Relaxed crystal structures

YMnFeSi2 (I-4m2), relaxed in r2SCAN:
{"group": "I-4m2", "cell": {"a": 3.914, "c": 10.387}, "sites": [["Y", "2a", 0, 0, 0], ["Mn", "2c", 0, 0.5, 0.25], ["Fe", "2d", 0, 0.5, 0.75], ["Si", "4e", 0, 0, 0.3833]]}

YCrFeSi2 (I-4m2), relaxed in r2SCAN:
{"group": "I-4m2", "cell": {"a": 3.898, "c": 10.441}, "sites": [["Y", "2a", 0, 0, 0], ["Cr", "2c", 0, 0.5, 0.25], ["Fe", "2d", 0, 0.5, 0.75], ["Si", "4e", 0, 0, 0.3817]]}

CrFeSi2 (P21), relaxed in r2SCAN:
{"group": "P2_1", "cell": {"a": 4.489, "b": 4.58, "c": 4.513, "beta": 89.36}, "sites": [["Cr", "2a", 0.1421, 0.137, 0.894], ["Fe", "2a", 0.6382, 0.3628, 0.6204], ["Si", "2a", 0.8387, 0.844, 0.5946], ["Si", "2a", 0.3386, 0.6501, 0.8947]]}

YCrFeSi2 (P4/nmm), relaxed in r2SCAN:
{"group": "P4/nmm", "origin": 2, "cell": {"a": 3.929, "c": 10.556}, "sites": [["Y", "2c", 0.25, 0.25, 0.7443], ["Cr", "2a", 0.75, 0.25, 0], ["Fe", "2b", 0.75, 0.25, 0.5], ["Si", "2c", 0.25, 0.25, 0.1439], ["Si", "2c", 0.25, 0.25, 0.3709]]}

Sc2CrFeSi2 (P21/m), relaxed in r2SCAN:
{"group": "P2_1/m", "cell": {"a": 6.668, "b": 3.798, "c": 7.695, "beta": 90.31}, "sites": [["Sc", "2e", 0.0378, 0.25, 0.6686], ["Sc", "2e", 0.5323, 0.25, 0.8198], ["Cr", "2e", 0.1263, 0.25, 0.0526], ["Fe", "2e", 0.628, 0.25, 0.4501], ["Si", "2e", 0.756, 0.25, 0.1399], ["Si", "2e", 0.2679, 0.25, 0.3702]]}

Sc2CrFeSi2 (P21/m), no spin, relaxed in r2SCAN:
{"group": "P2_1/m", "cell": {"a": 6.539, "b": 3.681, "c": 7.554, "beta": 92.41}, "sites": [["Sc", "2e", 0.0271, 0.25, 0.6679], ["Sc", "2e", 0.5375, 0.25, 0.8228], ["Cr", "2e", 0.1093, 0.25, 0.0417], ["Fe", "2e", 0.6451, 0.25, 0.4452], ["Si", "2e", 0.7596, 0.25, 0.1448], ["Si", "2e", 0.2907, 0.25, 0.3864]]}

Fe2CrSi (Fm-3m), relaxed in r2SCAN:
{"group": "Fm-3m", "cell": {"a": 5.573}, "sites": [["Si", "4a", 0, 0, 0], ["Cr", "4b", 0.5, 0.5, 0.5], ["Fe", "8c", 0.25, 0.25, 0.25]]}
